Relaxed structures from a DFT study of the etch step (*Si)GeH(OH)2 + H2O(g) → *SiH + GeH(OH)3(g) (H2O breaking the last Ge-Si back bond) on Si(111), with one H on each top Si atom

They can include metastable forms and reference structures, such as a clean host or a free molecule. Learned potentials proposed many of the starting structures, and made any amorphous part.

A slab (1 Ge, 20 H, 2 O and 54 Si atoms), relaxed in r2SCAN+rVV10 with the first 27 atoms held:
77
Lattice="11.531 0 0 -5.7655 9.9861 0 0 0 25" pbc="T T F"
H 1.922 1.11 6
H 5.765 1.11 6
H 9.609 1.11 6
H 0 4.438 6
H 3.844 4.438 6
H 7.687 4.438 6
H -1.922 7.767 6
H 1.922 7.767 6
H 5.766 7.767 6
Si 1.922 1.11 7.496
Si 5.765 1.11 7.496
Si 9.609 1.11 7.496
Si 0 4.438 7.496
Si 3.844 4.438 7.496
Si 7.687 4.438 7.496
Si -1.922 7.767 7.496
Si 1.922 7.767 7.496
Si 5.766 7.767 7.496
Si 0 0 8.28
Si 3.844 0 8.28
Si 7.687 0 8.28
Si -1.922 3.329 8.28
Si 1.922 3.329 8.28
Si 5.766 3.329 8.28
Si -3.844 6.657 8.28
Si 0 6.657 8.28
Si 3.844 6.657 8.28
Si -0.001 0 10.63
Si 7.688 0.002 10.63
Si 1.923 3.327 10.63
Si 5.767 3.327 10.632
Si 9.608 3.327 10.63
Si -3.843 6.657 10.629
Si -0.001 6.658 10.624
Si 3.845 6.657 10.631
Si -1.921 9.985 10.627
Si 0 2.218 11.417
Si 3.846 2.215 11.417
Si 7.688 2.218 11.427
Si -1.92 5.547 11.41
Si 1.92 5.549 11.41
Si 5.768 5.547 11.421
Si -3.842 8.876 11.412
Si 0.001 8.875 11.409
Si 3.844 8.875 11.419
Si -0.001 2.218 13.768
Si 3.85 2.207 13.769
Si 7.685 2.219 13.783
Si -1.924 5.546 13.758
Si 5.774 5.541 13.777
Si 1.913 5.554 13.759
Si -3.835 8.876 13.763
Si 0.001 8.878 13.755
Si 3.838 8.877 13.772
Si 1.922 1.108 14.53
Si 5.769 1.1 14.546
Si 9.611 1.109 14.536
Si -0.003 4.438 14.525
Si 3.833 4.435 14.503
Si 7.698 4.437 14.548
Si -1.914 7.763 14.523
Si 1.916 7.769 14.535
Si 5.769 7.769 14.515
H 1.923 1.104 16.026
H 5.764 1.066 16.036
H 9.619 1.103 16.031
H -0.003 4.443 16.021
H 7.728 4.459 16.038
H -1.913 7.764 16.018
H 1.904 7.771 16.028
H 5.795 7.789 16.016
Ge 3.829 4.463 16.883
H 4.589 6.642 17.139
O 5.339 3.595 17.295
H 2.649 3.857 17.647
O 3.904 6.11 17.561
H 5.463 3.512 18.246

A slab (1 Ge, 20 H, 2 O and 54 Si atoms), relaxed in r2SCAN+rVV10 with the first 27 atoms held:
77
Lattice="11.531 0 0 -5.7655 9.9861 0 0 0 25" pbc="T T F"
H 1.922 1.11 6
H 5.765 1.11 6
H 9.609 1.11 6
H 0 4.438 6
H 3.844 4.438 6
H 7.687 4.438 6
H -1.922 7.767 6
H 1.922 7.767 6
H 5.766 7.767 6
Si 1.922 1.11 7.496
Si 5.765 1.11 7.496
Si 9.609 1.11 7.496
Si 0 4.438 7.496
Si 3.844 4.438 7.496
Si 7.687 4.438 7.496
Si -1.922 7.767 7.496
Si 1.922 7.767 7.496
Si 5.766 7.767 7.496
Si 0 0 8.28
Si 3.844 0 8.28
Si 7.687 0 8.28
Si -1.922 3.329 8.28
Si 1.922 3.329 8.28
Si 5.766 3.329 8.28
Si -3.844 6.657 8.28
Si 0 6.657 8.28
Si 3.844 6.657 8.28
Si 7.689 0.001 10.631
Si 11.529 0 10.63
Si -1.921 3.329 10.63
Si 1.921 3.329 10.631
Si 5.766 3.331 10.63
Si -3.843 6.659 10.627
Si 0 6.659 10.629
Si 3.844 6.661 10.632
Si -1.923 9.985 10.625
Si 0.001 2.221 11.419
Si 3.843 2.216 11.409
Si 7.687 2.219 11.418
Si -1.922 5.548 11.414
Si 1.922 5.55 11.421
Si 5.768 5.55 11.417
Si -3.844 8.877 11.412
Si 0.001 8.879 11.412
Si 3.845 8.878 11.427
Si 0.004 2.214 13.773
Si 3.842 2.209 13.76
Si 7.688 2.22 13.768
Si -1.927 5.554 13.765
Si 1.924 5.559 13.777
Si 5.773 5.56 13.769
Si -3.846 8.877 13.76
Si 0.004 8.876 13.762
Si 3.846 8.875 13.784
Si 1.925 1.104 14.54
Si 5.767 1.107 14.528
Si 9.61 1.112 14.537
Si -0.004 4.439 14.518
Si 3.851 4.432 14.502
Si 7.687 4.439 14.532
Si -1.922 7.774 14.527
Si 1.92 7.775 14.55
Si 5.772 7.774 14.549
H 1.93 1.094 16.033
H 5.766 1.104 16.024
H 9.608 1.123 16.032
H 7.69 4.439 16.029
H -0.033 4.453 16.019
H -1.92 7.772 16.023
H 1.896 7.779 16.041
H 5.797 7.782 16.04
Ge 3.842 4.373 16.882
H 1.571 3.977 17.161
O 3.864 6.098 17.36
O 2.373 3.617 17.554
H 4.953 3.607 17.607
H 3.833 6.198 18.317

A slab (1 Ge, 20 H, 2 O and 54 Si atoms), relaxed in r2SCAN+rVV10 with the first 27 atoms held:
77
Lattice="11.531 0 0 -5.7655 9.9861 0 0 0 25" pbc="T T F"
H 1.922 1.11 6
H 5.765 1.11 6
H 9.609 1.11 6
H 0 4.438 6
H 3.844 4.438 6
H 7.687 4.438 6
H -1.922 7.767 6
H 1.922 7.767 6
H 5.766 7.767 6
Si 1.922 1.11 7.496
Si 5.765 1.11 7.496
Si 9.609 1.11 7.496
Si 0 4.438 7.496
Si 3.844 4.438 7.496
Si 7.687 4.438 7.496
Si -1.922 7.767 7.496
Si 1.922 7.767 7.496
Si 5.766 7.767 7.496
Si 0 0 8.28
Si 3.844 0 8.28
Si 7.687 0 8.28
Si -1.922 3.329 8.28
Si 1.922 3.329 8.28
Si 5.766 3.329 8.28
Si -3.844 6.657 8.28
Si 0 6.657 8.28
Si 3.844 6.657 8.28
Si 7.69 0 10.631
Si 11.53 0 10.63
Si -1.921 3.328 10.63
Si 1.921 3.33 10.63
Si 5.767 3.33 10.631
Si -3.844 6.657 10.629
Si -0.001 6.658 10.627
Si 3.844 6.657 10.632
Si -1.92 9.985 10.626
Si 0.001 2.218 11.418
Si 3.845 2.217 11.408
Si 7.689 2.219 11.419
Si -1.921 5.548 11.414
Si 1.92 5.55 11.415
Si 5.767 5.549 11.423
Si -3.842 8.877 11.41
Si 0.002 8.876 11.413
Si 3.845 8.875 11.423
Si 0 2.219 13.771
Si 3.842 2.215 13.758
Si 7.694 2.223 13.772
Si -1.922 5.547 13.763
Si 5.768 5.541 13.779
Si 1.917 5.55 13.765
Si -3.837 8.875 13.759
Si 0.004 8.867 13.763
Si 3.841 8.875 13.778
Si 1.923 1.106 14.528
Si 5.768 1.104 14.512
Si 9.612 1.108 14.538
Si -0.001 4.438 14.532
Si 3.836 4.432 14.521
Si 7.695 4.439 14.544
Si -1.919 7.764 14.528
Si 1.922 7.764 14.546
Si 5.773 7.769 14.523
H 1.933 1.104 16.024
H 5.763 1.089 16.013
H 9.611 1.112 16.033
H -0.006 4.441 16.027
H 7.71 4.442 16.037
H -1.921 7.767 16.023
H 1.906 7.769 16.038
H 5.811 7.798 16.02
Ge 3.826 4.448 16.916
H 5.483 2.812 17.084
H 4.786 6.517 17.271
O 5.295 3.645 17.53
O 3.954 6.106 17.529
H 2.572 3.906 17.606

A slab (1 Ge, 20 H, 2 O and 54 Si atoms), relaxed in r2SCAN+rVV10 with the first 27 atoms held:
77
Lattice="11.531 0 0 -5.7655 9.9861 0 0 0 25" pbc="T T F"
H 1.922 1.11 6
H 5.765 1.11 6
H 9.609 1.11 6
H 0 4.438 6
H 3.844 4.438 6
H 7.687 4.438 6
H -1.922 7.767 6
H 1.922 7.767 6
H 5.766 7.767 6
Si 1.922 1.11 7.496
Si 5.765 1.11 7.496
Si 9.609 1.11 7.496
Si 0 4.438 7.496
Si 3.844 4.438 7.496
Si 7.687 4.438 7.496
Si -1.922 7.767 7.496
Si 1.922 7.767 7.496
Si 5.766 7.767 7.496
Si 0 0 8.28
Si 3.844 0 8.28
Si 7.687 0 8.28
Si -1.922 3.329 8.28
Si 1.922 3.329 8.28
Si 5.766 3.329 8.28
Si -3.844 6.657 8.28
Si 0 6.657 8.28
Si 3.844 6.657 8.28
Si 7.688 -0.001 10.629
Si 1.924 3.326 10.629
Si 5.765 3.329 10.633
Si 9.608 3.328 10.629
Si -0.003 6.659 10.626
Si 3.847 6.656 10.631
Si 7.686 6.655 10.63
Si -5.765 9.984 10.629
Si -1.921 9.985 10.629
Si 0 2.218 11.411
Si 3.845 2.215 11.421
Si 7.688 2.218 11.416
Si -1.921 5.547 11.415
Si 1.919 5.549 11.404
Si 5.768 5.547 11.429
Si -3.842 8.875 11.415
Si 0.002 8.876 11.416
Si 3.844 8.875 11.416
Si -0.003 2.217 13.761
Si 3.851 2.211 13.776
Si 7.688 2.219 13.767
Si -1.925 5.547 13.766
Si 1.915 5.551 13.75
Si 5.777 5.55 13.788
Si -3.843 8.87 13.766
Si 0.001 8.878 13.766
Si 3.849 8.874 13.766
Si 1.919 1.106 14.52
Si 5.775 1.106 14.544
Si 9.609 1.107 14.528
Si 0 4.436 14.521
Si 3.837 4.442 14.504
Si 7.696 4.43 14.547
Si -1.918 7.765 14.53
Si 1.925 7.766 14.525
Si 5.768 7.771 14.545
H 1.894 1.099 16.019
H 5.786 1.097 16.036
H 9.616 1.109 16.023
H 0.01 4.43 16.018
H 7.718 4.422 16.038
H -1.919 7.766 16.026
H 1.929 7.756 16.022
H 5.768 7.788 16.037
Ge 3.764 4.409 16.892
O 5.261 5.194 17.439
H 3.1 2.276 17.575
O 3.931 2.761 17.565
H 2.538 5.064 17.561
H 5.445 4.976 18.359

A slab (1 Ge, 20 H, 2 O and 54 Si atoms), relaxed in r2SCAN+rVV10 with the first 27 atoms held:
77
Lattice="11.531 0 0 -5.7655 9.9861 0 0 0 27.5" pbc="T T F"
H 1.922 1.11 6
H 5.765 1.11 6
H 9.609 1.11 6
H 0 4.438 6
H 3.844 4.438 6
H 7.687 4.438 6
H -1.922 7.767 6
H 1.922 7.767 6
H 5.766 7.767 6
Si 1.922 1.11 7.496
Si 5.765 1.11 7.496
Si 9.609 1.11 7.496
Si 0 4.438 7.496
Si 3.844 4.438 7.496
Si 7.687 4.438 7.496
Si -1.922 7.767 7.496
Si 1.922 7.767 7.496
Si 5.766 7.767 7.496
Si 0 0 8.28
Si 3.844 0 8.28
Si 7.687 0 8.28
Si -1.922 3.329 8.28
Si 1.922 3.329 8.28
Si 5.766 3.329 8.28
Si -3.844 6.657 8.28
Si 0 6.657 8.28
Si 3.844 6.657 8.28
Si -0.001 0 10.63
Si 3.845 -0.001 10.627
Si 7.688 0.002 10.63
Si 1.923 3.328 10.63
Si 5.767 3.328 10.632
Si 9.607 3.327 10.63
Si -3.843 6.657 10.629
Si -0.001 6.658 10.624
Si 3.845 6.657 10.631
Si 0 2.219 11.417
Si 3.846 2.216 11.417
Si 7.688 2.219 11.427
Si -1.92 5.547 11.411
Si 1.92 5.549 11.41
Si 5.768 5.547 11.421
Si -3.843 8.877 11.412
Si 0.001 8.875 11.409
Si 3.844 8.876 11.419
Si 0 2.219 13.768
Si 3.85 2.208 13.77
Si 7.685 2.22 13.783
Si -1.924 5.547 13.759
Si 5.774 5.542 13.777
Si 1.913 5.555 13.758
Si -3.835 8.877 13.763
Si 0.001 8.879 13.756
Si 3.838 8.878 13.772
Si 1.921 1.109 14.53
Si 5.769 1.101 14.546
Si 9.611 1.11 14.537
Si -0.003 4.439 14.526
Si 3.833 4.436 14.503
Si 7.698 4.438 14.548
Si -1.915 7.764 14.524
Si 1.916 7.77 14.536
Si 5.769 7.771 14.515
H 1.922 1.105 16.026
H 5.764 1.065 16.037
H 9.619 1.106 16.032
H -0.002 4.444 16.022
H 7.727 4.461 16.039
H -1.916 7.765 16.02
H 1.905 7.77 16.029
H 5.794 7.79 16.016
Ge 3.827 4.463 16.883
H 4.593 6.639 17.144
O 5.335 3.591 17.294
H 2.644 3.858 17.643
O 3.909 6.108 17.565
H 5.459 3.508 18.245

A slab (1 Ge, 22 H, 3 O and 54 Si atoms), relaxed in r2SCAN+rVV10 with the first 27 atoms held:
80
Lattice="11.531 0 0 -5.7655 9.9861 0 0 0 27.5" pbc="T T F"
H 1.922 1.11 6
H 5.765 1.11 6
H 9.609 1.11 6
H 0 4.438 6
H 3.844 4.438 6
H 7.687 4.438 6
H -1.922 7.767 6
H 1.922 7.767 6
H 5.766 7.767 6
Si 1.922 1.11 7.496
Si 5.765 1.11 7.496
Si 9.609 1.11 7.496
Si 0 4.438 7.496
Si 3.844 4.438 7.496
Si 7.687 4.438 7.496
Si -1.922 7.767 7.496
Si 1.922 7.767 7.496
Si 5.766 7.767 7.496
Si 0 0 8.28
Si 3.844 0 8.28
Si 7.687 0 8.28
Si -1.922 3.329 8.28
Si 1.922 3.329 8.28
Si 5.766 3.329 8.28
Si -3.844 6.657 8.28
Si 0 6.657 8.28
Si 3.844 6.657 8.28
Si 0 -0.001 10.629
Si 7.689 -0.001 10.629
Si -1.922 3.329 10.629
Si 1.921 3.33 10.631
Si 5.768 3.33 10.63
Si -3.844 6.657 10.629
Si 0.001 6.655 10.63
Si 3.844 6.653 10.633
Si -1.922 9.985 10.625
Si 0 2.218 11.416
Si 3.846 2.217 11.407
Si 7.689 2.218 11.415
Si -1.921 5.548 11.415
Si 1.922 5.547 11.428
Si 5.769 5.548 11.425
Si -3.842 8.877 11.412
Si 0 8.876 11.408
Si 3.844 8.873 11.415
Si 0 2.219 13.767
Si 3.846 2.217 13.755
Si 7.691 2.221 13.766
Si -1.923 5.546 13.764
Si 1.914 5.545 13.787
Si 5.777 5.547 13.781
Si -3.839 8.877 13.761
Si -0.005 8.878 13.756
Si 3.847 8.871 13.766
Si 1.924 1.111 14.524
Si 5.769 1.109 14.523
Si 9.61 1.104 14.526
Si -0.01 4.433 14.541
Si 3.848 4.436 14.52
Si 7.697 4.434 14.546
Si -1.92 7.764 14.527
Si 1.915 7.772 14.523
Si 5.774 7.77 14.532
H 1.928 1.115 16.021
H 5.769 1.105 16.019
H 9.61 1.098 16.024
H -0.03 4.423 16.034
H 7.709 4.424 16.038
H -1.917 7.769 16.022
H 1.885 7.799 16.017
H 5.79 7.796 16.025
Ge 3.915 4.325 16.912
H 3.939 2.92 17.525
O 2.428 5.177 17.501
H 3.662 8.31 17.506
O 5.303 5.178 17.597
H 5.078 6.12 17.712
H 3.109 6.926 17.892
O 3.848 7.539 18.048
H 2.077 4.773 18.3

A slab (1 Ge, 22 H, 3 O and 54 Si atoms), relaxed in r2SCAN+rVV10 with the first 27 atoms held:
80
Lattice="11.531 0 0 -5.7655 9.9861 0 0 0 27.5" pbc="T T F"
H 1.922 1.11 6
H 5.765 1.11 6
H 9.609 1.11 6
H 0 4.438 6
H 3.844 4.438 6
H 7.687 4.438 6
H -1.922 7.767 6
H 1.922 7.767 6
H 5.766 7.767 6
Si 1.922 1.11 7.496
Si 5.765 1.11 7.496
Si 9.609 1.11 7.496
Si 0 4.438 7.496
Si 3.844 4.438 7.496
Si 7.687 4.438 7.496
Si -1.922 7.767 7.496
Si 1.922 7.767 7.496
Si 5.766 7.767 7.496
Si 0 0 8.28
Si 3.844 0 8.28
Si 7.687 0 8.28
Si -1.922 3.329 8.28
Si 1.922 3.329 8.28
Si 5.766 3.329 8.28
Si -3.844 6.657 8.28
Si 0 6.657 8.28
Si 3.844 6.657 8.28
Si 0.004 0.001 10.627
Si 7.686 0.002 10.629
Si 1.922 3.33 10.631
Si 5.768 3.327 10.632
Si 9.608 3.328 10.631
Si -3.843 6.655 10.631
Si -0.002 6.659 10.626
Si 3.845 6.656 10.631
Si -1.923 9.982 10.627
Si 0.001 2.219 11.414
Si 3.845 2.215 11.413
Si 7.689 2.219 11.426
Si -1.919 5.548 11.417
Si 5.767 5.545 11.423
Si 1.919 5.551 11.415
Si -3.844 8.873 11.42
Si -0.001 8.876 11.412
Si 3.847 8.878 11.404
Si 3.843 8.88 13.749
Si 0.001 2.223 13.763
Si 3.848 2.202 13.764
Si 7.688 2.22 13.782
Si -1.919 5.548 13.766
Si 5.779 5.541 13.781
Si 1.905 5.561 13.767
Si -3.834 8.869 13.774
Si -0.003 8.879 13.759
Si 1.918 1.105 14.527
Si 5.77 1.102 14.544
Si 9.615 1.107 14.527
Si -0.003 4.436 14.541
Si 3.831 4.435 14.488
Si -1.912 7.762 14.542
Si 1.924 7.785 14.523
Si 5.76 7.768 14.519
Si 7.704 4.436 14.551
H 1.921 1.109 16.024
H 5.76 1.07 16.037
H 9.624 1.092 16.023
H 0.001 4.425 16.033
H 7.731 4.454 16.041
H -1.912 7.766 16.035
H 1.941 7.832 16.011
H 5.747 7.772 16.021
Ge 3.765 4.383 16.864
H 4.077 6.674 17.227
O 5.388 3.818 17.348
H 2.688 3.565 17.582
O 3.502 6.003 17.611
H 1.668 6.441 17.83
O 0.704 6.566 17.833
H 5.445 3.631 18.29
H 0.464 6.601 18.761

A slab (1 Ge, 22 H, 3 O and 54 Si atoms), relaxed in r2SCAN+rVV10 with the first 27 atoms held:
80
Lattice="11.531 0 0 -5.7655 9.9861 0 0 0 27.5" pbc="T T F"
H 1.922 1.11 6
H 5.765 1.11 6
H 9.609 1.11 6
H 0 4.438 6
H 3.844 4.438 6
H 7.687 4.438 6
H -1.922 7.767 6
H 1.922 7.767 6
H 5.766 7.767 6
Si 1.922 1.11 7.496
Si 5.765 1.11 7.496
Si 9.609 1.11 7.496
Si 0 4.438 7.496
Si 3.844 4.438 7.496
Si 7.687 4.438 7.496
Si -1.922 7.767 7.496
Si 1.922 7.767 7.496
Si 5.766 7.767 7.496
Si 0 0 8.28
Si 3.844 0 8.28
Si 7.687 0 8.28
Si -1.922 3.329 8.28
Si 1.922 3.329 8.28
Si 5.766 3.329 8.28
Si -3.844 6.657 8.28
Si 0 6.657 8.28
Si 3.844 6.657 8.28
Si -1.921 3.33 10.617
Si 1.928 3.325 10.631
Si 5.761 3.326 10.632
Si -3.844 6.663 10.631
Si -0.002 6.662 10.629
Si 3.842 6.659 10.63
Si -5.762 9.983 10.63
Si -1.918 9.984 10.635
Si 1.918 9.982 10.631
Si -0.002 2.221 11.395
Si 3.846 2.212 11.439
Si 7.692 2.221 11.395
Si -1.923 5.545 11.402
Si 1.919 5.547 11.409
Si 5.765 5.548 11.414
Si -3.838 8.88 11.434
Si 0 8.874 11.439
Si 3.845 8.877 11.416
Si 0 2.22 13.735
Si 7.691 2.217 13.735
Si -1.922 5.554 13.746
Si 3.852 2.199 13.803
Si 1.913 5.55 13.758
Si 5.769 5.551 13.769
Si -3.83 8.882 13.794
Si 0 8.874 13.8
Si 3.842 8.879 13.768
Si 1.901 1.121 14.545
Si 5.799 1.11 14.549
Si 9.613 1.118 14.513
Si -0.009 4.432 14.512
Si 3.837 4.435 14.508
Si 7.695 4.43 14.511
Si 1.929 7.762 14.541
Si 5.768 7.776 14.527
Si -1.918 7.751 14.558
H 9.613 1.132 16.009
H 1.792 1.188 16.03
H 5.933 1.154 16.028
H -0.014 4.421 16.008
H 7.691 4.426 16.011
H -1.925 7.637 16.042
H 1.951 7.743 16.037
H 5.763 7.778 16.024
Ge 3.774 4.441 16.904
H 5.709 5.72 17.045
O 3.959 0.039 17.079
H 3.955 0.998 17.253
O 4.193 2.798 17.528
H 2.454 4.814 17.582
H -2.525 9.676 17.612
O 5.004 5.486 17.656
H 4.981 2.876 18.078

A slab (1 Ge, 22 H, 3 O and 54 Si atoms), relaxed in r2SCAN+rVV10 with the first 27 atoms held:
80
Lattice="11.531 0 0 -5.7655 9.9861 0 0 0 27.5" pbc="T T F"
H 1.922 1.11 6
H 5.765 1.11 6
H 9.609 1.11 6
H 0 4.438 6
H 3.844 4.438 6
H 7.687 4.438 6
H -1.922 7.767 6
H 1.922 7.767 6
H 5.766 7.767 6
Si 1.922 1.11 7.496
Si 5.765 1.11 7.496
Si 9.609 1.11 7.496
Si 0 4.438 7.496
Si 3.844 4.438 7.496
Si 7.687 4.438 7.496
Si -1.922 7.767 7.496
Si 1.922 7.767 7.496
Si 5.766 7.767 7.496
Si 0 0 8.28
Si 3.844 0 8.28
Si 7.687 0 8.28
Si -1.922 3.329 8.28
Si 1.922 3.329 8.28
Si 5.766 3.329 8.28
Si -3.844 6.657 8.28
Si 0 6.657 8.28
Si 3.844 6.657 8.28
Si 0 0 10.63
Si 7.688 0 10.629
Si -1.921 3.331 10.625
Si 1.926 3.325 10.631
Si 5.764 3.327 10.632
Si -3.845 6.659 10.631
Si -0.002 6.657 10.626
Si 3.844 6.658 10.631
Si -1.92 9.985 10.629
Si 0 2.221 11.409
Si 3.847 2.213 11.429
Si 7.691 2.222 11.409
Si -1.923 5.549 11.414
Si 1.92 5.547 11.408
Si 5.765 5.547 11.42
Si -3.842 8.878 11.418
Si 0.001 8.873 11.414
Si 3.844 8.877 11.419
Si 0.003 2.219 13.756
Si 3.848 2.196 13.788
Si 7.691 2.22 13.756
Si 1.913 5.55 13.758
Si 5.772 5.545 13.777
Si -1.925 5.553 13.765
Si -3.835 8.885 13.771
Si 0.003 8.874 13.764
Si 3.84 8.88 13.773
Si 5.789 1.1 14.535
Si 9.613 1.117 14.525
Si -0.006 4.435 14.523
Si 3.836 4.429 14.504
Si 7.694 4.432 14.537
Si -1.918 7.769 14.537
Si 1.921 7.764 14.535
Si 5.771 7.774 14.517
Si 1.91 1.112 14.551
H 1.873 1.12 16.04
H 5.857 1.079 16.021
H 9.612 1.131 16.02
H -0.006 4.435 16.018
H 7.7 4.434 16.031
H -1.92 7.758 16.032
H 1.918 7.756 16.03
H 5.793 7.795 16.017
Ge 3.739 4.45 16.885
H 4.794 6.513 17.116
O 5.001 3.289 17.46
H 2.419 4.073 17.56
O 4.141 6.017 17.623
H 4.312 1.534 17.686
O 3.825 0.695 17.759
H 4.486 0.055 18.035
H 5.334 3.579 18.317

A slab (18 H and 54 Si atoms), relaxed in r2SCAN+rVV10 with the first 27 atoms held:
72
Lattice="11.531 0 0 -5.7655 9.9861 0 0 0 27.5" pbc="T T F"
H 1.922 1.11 6
H 5.765 1.11 6
H 9.609 1.11 6
H 0 4.438 6
H 3.844 4.438 6
H 7.687 4.438 6
H -1.922 7.767 6
H 1.922 7.767 6
H 5.766 7.767 6
Si 1.922 1.11 7.496
Si 5.765 1.11 7.496
Si 9.609 1.11 7.496
Si 0 4.438 7.496
Si 3.844 4.438 7.496
Si 7.687 4.438 7.496
Si -1.922 7.767 7.496
Si 1.922 7.767 7.496
Si 5.766 7.767 7.496
Si 0 0 8.28
Si 3.844 0 8.28
Si 7.687 0 8.28
Si -1.922 3.329 8.28
Si 1.922 3.329 8.28
Si 5.766 3.329 8.28
Si -3.844 6.657 8.28
Si 0 6.657 8.28
Si 3.844 6.657 8.28
Si 0 0 10.629
Si 3.844 0 10.629
Si 7.687 0 10.629
Si -1.922 3.329 10.629
Si 1.922 3.329 10.629
Si 5.766 3.328 10.629
Si -3.843 6.657 10.629
Si 0 6.657 10.629
Si 3.844 6.657 10.629
Si 0.001 2.219 11.416
Si 3.844 2.219 11.416
Si 7.688 2.219 11.416
Si -1.921 5.548 11.416
Si 1.922 5.547 11.416
Si 5.766 5.547 11.415
Si -3.843 8.876 11.416
Si 0.001 8.876 11.416
Si 3.844 8.876 11.416
Si 0 2.219 13.767
Si 3.844 2.218 13.768
Si 7.688 2.218 13.767
Si -1.921 5.547 13.767
Si 1.923 5.547 13.767
Si 5.767 5.547 13.766
Si -3.843 8.876 13.767
Si 0.001 8.876 13.767
Si 3.845 8.876 13.768
Si 1.922 1.109 14.529
Si 5.767 1.109 14.53
Si 9.61 1.109 14.53
Si 0.001 4.437 14.529
Si 3.845 4.438 14.529
Si 7.688 4.437 14.529
Si -1.921 7.766 14.529
Si 1.923 7.766 14.529
Si 5.767 7.766 14.529
H 1.922 1.108 16.025
H 5.768 1.108 16.025
H 9.611 1.109 16.025
H 0.001 4.437 16.025
H 3.847 4.438 16.025
H 7.688 4.437 16.025
H -1.92 7.766 16.025
H 1.923 7.767 16.025
H 5.767 7.765 16.025

A molecule (1 Ge, 4 H and 3 O atoms), relaxed in r2SCAN+rVV10:
8
pbc="F F F"
Ge -0.378 -0.13 -0.328
H -1.494 -0.493 -1.281
O 0.102 -1.522 0.646
H 0.065 -1.307 1.583
O -0.887 1.151 0.777
H -0.274 1.891 0.745
O 1.036 0.43 -1.223
H 1.83 -0.021 -0.919

A molecule (1 Ge, 4 H and 3 O atoms), relaxed in r2SCAN+rVV10:
8
pbc="F F F"
Ge 0.336 0.34 0.335
H 1.202 1.215 1.197
O 1.39 -0.662 -0.669
H 0.924 -1.261 -1.258
O -0.677 1.385 -0.668
H -1.266 0.914 -1.263
O -0.659 -0.665 1.394
H -1.249 -1.266 0.932
